Relaxed structures from a DFT study of interstitial F in amorphous InGaZnO4 (cooled at 270 K/ps)

They can include metastable forms and reference structures, such as a clean host or a free molecule. Learned potentials proposed many of the starting structures, and made any amorphous part.

A periodic cell (1 F, 24 Ga, 24 In, 96 O and 24 Zn atoms, charge -1), relaxed in r2SCAN:
169
Lattice="12.8664 0 0 0 12.8664 0 0 0 12.8664" pbc="T T T"
In 7.092 0.215 0.087
Zn 2.47 5.601 0.11
O 0.718 6.386 0.081
O 4.043 6.636 0.125
O 6.737 6.905 0.471
Zn 9.564 10.755 0.648
O 9.756 6.749 0.743
O 11.742 4.447 0.948
Ga 3.256 9.09 0.954
Zn 3.701 12.594 0.99
Zn 10.656 0.701 1.134
Zn 8.981 3.008 1.106
O 5.092 1.09 1.154
Zn 8.111 8.132 1.174
O 3.936 10.783 1.282
O 7.981 11.61 1.275
Ga 0.245 3.307 1.444
O 5.252 3.951 1.445
O 2.03 4.153 1.438
O 12.482 1.49 1.532
In 3.57 2.653 1.471
In 0.166 10.092 1.511
O 7.856 1.506 1.64
O 2.271 0.994 1.678
Ga 10.632 5.607 1.889
Zn 5.147 6.444 1.879
O 1.699 8.742 1.937
O 10.96 9.931 2.081
Zn 6.238 2.304 2.241
O 4.395 8.345 2.24
O 9.245 4.451 2.399
O 10.183 0.149 2.914
Zn 7.942 12.636 2.885
O 8.264 8.475 3.068
In 4.885 10.293 3.109
O 0.395 11.603 3.08
In 0.838 0.889 3.243
O 3.745 5.803 3.211
O 11.178 6.747 3.231
Ga 2.203 4.623 3.301
Zn 11.305 11.527 3.318
O 0.575 3.335 3.405
O 6.584 6.235 3.398
Ga 7.837 4.842 3.498
O 6.001 11.954 3.503
O 1.237 6.166 3.638
O 3.476 3.178 3.737
In 2.709 7.755 3.654
In 10.245 8.643 3.658
O 6.652 3.395 3.76
Zn 4.996 4.595 4.102
Ga 6.982 7.875 4.284
O 3.128 10.07 4.346
Ga 12.554 6.647 4.487
Zn 1.63 11.172 4.626
O 8.087 0.562 4.667
O 5.7 9.105 4.669
O 2.201 0.385 4.824
In 10.128 1.182 4.763
O 12.283 1.175 4.815
O 10.666 10.467 4.776
O 10.563 3.192 5.007
O 0.106 8.386 5.032
Ga 12.473 3.267 5.067
Zn 3.552 1.8 5.173
Zn 7.168 2.231 5.208
O 8.372 5.015 5.212
In 6.228 12.14 5.524
O 12.374 5.154 5.607
O 3.04 7.63 5.702
O 10.478 8.012 5.717
O 5.534 1.251 5.752
O 5.562 4.863 5.978
O 7.563 7.53 6.031
Ga 11.692 9.539 6.149
Zn 9.443 11.377 6.076
In 4.121 9.366 6.184
O 7.66 10.847 6.191
O 0.386 11.319 6.213
O 1.004 2.736 6.28
In 0.757 0.601 6.426
Ga 9.484 4.029 6.383
Ga 7.118 5.776 6.541
Zn 1.388 7.981 6.608
O 9.937 0.355 6.756
O 8.237 2.675 6.802
O 4.675 11.396 6.851
O 3.637 2.555 6.991
Ga 9.521 7.215 7.046
Ga 4.535 4.229 7.337
O 10.665 10.636 7.398
Ga 12.324 5.244 7.467
O 8.753 5.54 7.531
O 10.877 3.892 7.618
O 12.801 9.142 7.633
In 7.332 9.402 7.566
O 2.549 9.623 7.706
In 5.529 1.523 7.835
O 5.405 8.793 7.795
Ga 8.804 1.312 7.936
Ga 1.931 3.196 7.866
O 2.944 4.795 7.947
O 0.733 6.611 7.855
Ga 1.015 10.692 7.935
O 11.014 6.512 8.124
O 1.95 12.438 8.079
Zn 11.21 12.44 8.085
O 12.442 1.136 8.219
O 6.216 6.027 8.295
O 8.955 8.39 8.307
O 7.268 0.441 8.423
Ga 3.733 11.764 8.421
O 5.617 3.432 8.64
O 0.356 4.032 8.627
Ga 11.609 2.783 8.922
Ga 5.371 7.481 9.03
Zn 9.789 10.128 9.121
O 4.502 0.414 9.16
In 12.205 7.877 9.195
O 9.949 1.714 9.348
In 2.027 5.961 9.344
Zn 1.05 0.597 9.535
O 2.15 2.231 9.538
Ga 6.673 4.681 9.489
O 7.792 10.317 9.525
O 3.677 7.205 9.595
In 9.903 5.43 9.653
O 8.318 4.061 9.831
In 2.745 9.046 9.781
O 10.767 11.77 9.835
O 0.944 10.607 9.884
O 3.736 10.81 10.008
Zn 7.005 12.014 9.968
O 1.131 7.737 10.306
O 11.029 9.186 10.331
O 11.204 3.798 10.472
O 6.043 8.068 10.661
O 11.557 6.453 10.832
Zn 7.889 8.743 10.767
O 8.823 6.879 10.883
O 12.722 0.399 11.02
O 5.753 5.224 11.019
In 10.551 0.55 11.074
O 1.88 4.886 11.096
In 4.644 0.909 11.163
Zn 8.556 2.735 11.203
Ga 2.205 3.081 11.154
In 12.175 10.877 11.236
F 8.487 12.755 11.243
O 6.608 1.948 11.498
Zn 2.405 11.178 11.473
O 5.884 12.156 11.553
In 12.528 4.831 11.763
Ga 5.503 6.862 11.921
O 2.858 0.134 11.985
O 3.822 2.78 12.017
In 10.52 7.921 11.982
O 2.535 9.082 12.114
Ga 0.963 7.984 12.159
O 0.776 2.829 12.369
In 5.877 3.671 12.385
Zn 8.285 5.888 12.466
O 8.851 9.18 12.543
O 9.882 1.893 12.561
O 12.356 9.013 12.601
O 7.971 4.053 12.678
In 0.883 0.64 12.824
O 0.848 11.362 12.824
O 10.891 11.98 12.751

A periodic cell (1 F, 24 Ga, 24 In, 96 O and 24 Zn atoms, charge -1), relaxed in HSE06:
169
Lattice="12.8664 0 0 0 12.8664 0 0 0 12.8664" pbc="T T T"
In 7.072 0.214 0.1
Zn 2.476 5.591 0.094
O 0.739 6.393 0.061
O 4.078 6.573 0.112
O 6.75 6.915 0.463
Zn 9.556 10.758 0.637
O 9.771 6.743 0.737
O 11.764 4.462 0.948
Ga 3.216 9.137 0.979
Zn 3.686 12.599 0.995
Zn 10.667 0.692 1.129
Zn 8.969 3.009 1.102
O 5.08 1.084 1.161
Zn 8.132 8.122 1.179
O 3.935 10.796 1.316
O 7.979 11.621 1.268
Ga 0.252 3.307 1.439
O 5.242 3.92 1.432
O 2.037 4.143 1.434
O 12.492 1.493 1.521
In 3.564 2.644 1.464
In 0.146 10.103 1.505
O 7.846 1.503 1.631
O 2.258 1.005 1.674
Ga 10.637 5.606 1.889
Zn 5.142 6.462 1.873
O 1.676 8.779 1.971
O 10.965 9.924 2.096
Zn 6.238 2.315 2.232
O 4.356 8.348 2.231
O 9.247 4.456 2.397
O 10.203 0.153 2.921
Zn 7.942 12.635 2.886
O 8.282 8.461 3.079
In 4.874 10.286 3.128
O 0.391 11.612 3.075
In 0.827 0.887 3.235
O 3.748 5.801 3.207
O 11.181 6.742 3.235
Ga 2.211 4.619 3.288
Zn 11.305 11.515 3.336
O 0.577 3.337 3.398
O 6.595 6.233 3.389
Ga 7.842 4.839 3.504
O 6.008 11.923 3.528
O 1.249 6.163 3.633
In 2.716 7.741 3.647
O 3.478 3.182 3.731
In 10.254 8.633 3.669
O 6.659 3.394 3.762
Zn 5.001 4.596 4.101
Ga 6.991 7.867 4.287
O 3.141 10.091 4.368
Ga 12.564 6.631 4.478
Zn 1.633 11.188 4.622
O 8.104 0.564 4.66
O 5.692 9.081 4.656
O 2.188 0.399 4.813
In 10.135 1.187 4.76
O 12.288 1.179 4.809
O 10.66 10.449 4.786
O 10.574 3.185 5.012
Ga 12.484 3.262 5.063
O 0.073 8.359 5.06
Zn 3.534 1.815 5.178
Zn 7.168 2.214 5.208
O 8.377 5.013 5.213
In 6.208 12.13 5.535
O 12.39 5.148 5.606
O 3.03 7.644 5.681
O 10.442 8.014 5.732
O 5.543 1.233 5.781
O 5.558 4.872 5.98
O 7.556 7.52 6.03
Zn 9.429 11.376 6.074
In 4.12 9.356 6.185
Ga 11.653 9.51 6.173
O 7.64 10.864 6.228
O 0.397 11.337 6.225
O 1.017 2.723 6.273
In 0.754 0.599 6.417
Ga 9.486 4.027 6.378
Ga 7.118 5.772 6.538
Zn 1.379 7.988 6.608
O 9.931 0.355 6.745
O 8.249 2.673 6.795
O 4.669 11.38 6.863
O 3.648 2.566 6.992
Ga 9.499 7.211 7.064
Ga 4.543 4.232 7.341
O 10.644 10.637 7.401
Ga 12.32 5.25 7.463
O 8.746 5.535 7.53
O 10.876 3.903 7.611
O 12.777 9.155 7.647
In 7.326 9.416 7.588
O 2.526 9.588 7.698
In 5.541 1.527 7.849
O 5.414 8.781 7.785
Ga 8.814 1.32 7.931
Ga 1.935 3.2 7.858
O 0.729 6.614 7.865
Ga 1.018 10.689 7.93
O 2.954 4.79 7.963
O 11.008 6.513 8.137
O 1.956 12.43 8.081
Zn 11.193 12.449 8.088
O 12.448 1.133 8.201
O 6.213 6.019 8.295
O 8.93 8.39 8.313
O 7.279 0.469 8.444
Ga 3.734 11.781 8.424
O 5.642 3.435 8.622
O 0.354 4.025 8.595
Ga 11.618 2.791 8.903
Ga 5.37 7.473 9.022
Zn 9.795 10.129 9.127
O 4.507 0.424 9.166
In 12.208 7.875 9.198
O 9.982 1.703 9.329
In 2.034 5.971 9.335
Zn 1.04 0.605 9.522
O 2.139 2.237 9.529
Ga 6.694 4.679 9.48
O 7.798 10.32 9.536
O 3.672 7.218 9.58
In 9.921 5.423 9.663
O 8.334 4.063 9.846
In 2.74 9.048 9.768
O 10.776 11.777 9.846
O 0.939 10.618 9.887
O 3.723 10.803 9.992
Zn 7.028 12.025 9.979
O 1.137 7.751 10.298
O 11.037 9.182 10.332
O 11.234 3.818 10.452
O 6.05 8.047 10.65
O 11.573 6.462 10.842
Zn 7.892 8.731 10.771
O 8.847 6.864 10.886
O 12.724 0.417 11.024
O 5.777 5.214 11.011
In 10.562 0.562 11.073
Ga 2.199 3.083 11.142
O 1.866 4.883 11.07
In 4.637 0.902 11.17
Zn 8.524 2.73 11.226
In 12.169 10.879 11.233
F 8.488 12.797 11.251
O 6.583 1.951 11.514
Zn 2.382 11.178 11.454
O 5.887 12.169 11.555
In 12.536 4.839 11.764
Ga 5.522 6.849 11.916
O 2.856 0.123 11.986
O 3.812 2.771 12.003
In 10.525 7.916 11.977
Ga 0.957 7.993 12.146
O 2.529 9.082 12.131
O 0.784 2.835 12.365
In 5.856 3.674 12.377
Zn 8.291 5.882 12.471
O 8.867 9.169 12.543
O 9.893 1.901 12.557
O 12.354 9.015 12.598
O 7.946 4.052 12.687
O 10.886 11.979 12.739
In 0.885 0.645 12.817
O 0.828 11.37 12.825

A periodic cell (24 Ga, 24 In, 96 O and 24 Zn atoms), relaxed in r2SCAN:
168
Lattice="12.8664 0 0 0 12.8664 0 0 0 12.8664" pbc="T T T"
In 7.293 0.398 0.066
Zn 2.458 5.631 0.099
O 0.687 6.386 0.056
O 4.027 6.679 0.112
O 6.744 6.89 0.437
O 9.763 6.751 0.688
Zn 9.601 10.709 0.656
O 11.708 4.416 0.901
Ga 3.267 9.079 0.956
Zn 10.631 0.606 1.131
O 5.11 1.127 1.118
Zn 8.917 3.04 1.1
Zn 8.126 8.102 1.146
Zn 3.731 12.619 1.054
O 8.106 11.742 1.216
O 3.938 10.79 1.264
In 3.565 2.691 1.412
Ga 0.233 3.307 1.412
O 5.255 3.994 1.408
O 2.013 4.176 1.418
O 12.439 1.484 1.474
In 0.181 10.102 1.498
O 2.27 1.027 1.677
O 7.838 1.595 1.752
Ga 10.626 5.613 1.844
Zn 5.145 6.448 1.861
O 1.702 8.744 1.936
O 10.973 9.961 2.069
O 4.408 8.356 2.244
Zn 6.169 2.328 2.281
O 9.231 4.479 2.377
O 10.181 0.156 2.936
Zn 7.94 12.662 2.892
O 8.279 8.5 3.031
In 4.907 10.31 3.092
O 0.409 11.63 3.05
In 0.815 0.925 3.225
O 3.736 5.828 3.197
O 11.177 6.753 3.183
Ga 2.202 4.631 3.281
Zn 11.332 11.551 3.329
O 0.553 3.326 3.375
O 6.586 6.268 3.37
Ga 7.825 4.866 3.483
O 6.048 11.96 3.481
In 10.257 8.659 3.635
O 3.472 3.198 3.707
O 1.241 6.162 3.657
In 2.705 7.772 3.657
O 6.617 3.441 3.764
Zn 4.977 4.63 4.102
Ga 6.992 7.903 4.247
O 3.15 10.105 4.327
Ga 12.53 6.641 4.455
Zn 1.665 11.226 4.591
O 8.072 0.607 4.679
O 5.72 9.134 4.659
O 2.187 0.417 4.8
In 10.111 1.2 4.777
O 12.271 1.185 4.809
O 10.708 10.472 4.771
O 10.559 3.205 5.033
O 0.133 8.382 4.97
Zn 3.559 1.81 5.136
Ga 12.463 3.277 5.05
Zn 7.145 2.283 5.214
O 8.357 5.026 5.197
In 6.288 12.183 5.512
O 12.354 5.16 5.598
O 5.515 1.28 5.723
O 3.047 7.692 5.718
O 10.534 8.017 5.674
O 5.544 4.899 5.968
O 7.582 7.554 5.992
Ga 11.775 9.554 6.106
O 7.718 10.858 6.149
Zn 9.508 11.352 6.098
In 4.142 9.43 6.165
O 0.412 11.333 6.181
O 0.971 2.754 6.289
In 0.754 0.622 6.416
Ga 9.475 4.059 6.381
Ga 7.111 5.807 6.519
Zn 1.367 7.902 6.541
O 9.941 0.35 6.768
O 8.243 2.7 6.79
O 4.758 11.442 6.849
O 3.611 2.559 6.973
Ga 9.54 7.246 6.989
Ga 4.522 4.236 7.314
O 10.774 10.63 7.409
Ga 12.316 5.248 7.459
O 8.757 5.59 7.496
In 7.337 9.398 7.491
O 0.07 9.121 7.566
O 10.832 3.937 7.675
In 5.431 1.5 7.815
O 0.745 6.59 7.844
O 5.416 8.821 7.77
O 2.708 9.879 7.779
Ga 8.781 1.319 7.902
Ga 1.915 3.213 7.863
O 2.934 4.802 7.939
Ga 1.037 10.737 7.906
O 11.028 6.556 8.075
Zn 11.211 12.442 8.103
O 1.961 12.502 8.06
O 12.404 1.154 8.246
O 8.98 8.432 8.241
O 7.236 0.445 8.336
O 6.203 6.057 8.268
Ga 3.717 11.673 8.415
O 5.603 3.427 8.607
O 0.329 4.035 8.642
Ga 11.606 2.805 8.931
Ga 5.369 7.516 9.009
In 12.234 7.901 9.143
Zn 9.784 10.113 9.081
O 4.596 0.295 9.202
In 2.046 5.982 9.344
O 9.846 1.731 9.384
Zn 1.073 0.62 9.516
O 2.172 2.246 9.52
Ga 6.634 4.7 9.45
O 7.78 10.333 9.479
In 9.892 5.47 9.587
O 3.667 7.255 9.554
O 8.3 4.132 9.758
In 2.737 9.088 9.81
O 0.919 10.635 9.838
Zn 6.878 11.991 9.761
O 10.653 11.799 9.853
O 3.762 10.828 10.104
O 1.129 7.757 10.294
O 11.055 9.199 10.282
O 11.166 3.716 10.533
O 6.03 8.091 10.649
O 11.552 6.431 10.764
O 8.825 6.925 10.831
Zn 7.86 8.79 10.767
O 12.749 0.405 11.006
In 10.645 0.604 11.041
O 5.74 5.241 10.996
Zn 8.588 2.773 11.056
Ga 2.244 3.091 11.137
O 1.888 4.894 11.088
In 4.725 0.861 11.207
In 12.173 10.877 11.207
O 6.644 1.982 11.449
O 6.193 12.228 11.52
Zn 2.451 11.177 11.552
In 12.528 4.828 11.726
Ga 5.493 6.878 11.904
In 10.521 7.921 11.922
O 2.927 0.138 12.021
O 3.859 2.781 11.991
O 2.516 9.083 12.127
Ga 0.946 7.99 12.15
O 0.809 2.818 12.35
In 5.909 3.694 12.363
Zn 8.291 5.904 12.396
O 9.48 1.561 12.483
O 8.856 9.184 12.521
O 8.035 4.055 12.592
O 12.342 9.027 12.582
O 10.883 11.974 12.689
In 0.922 0.646 12.818
O 0.851 11.375 12.803
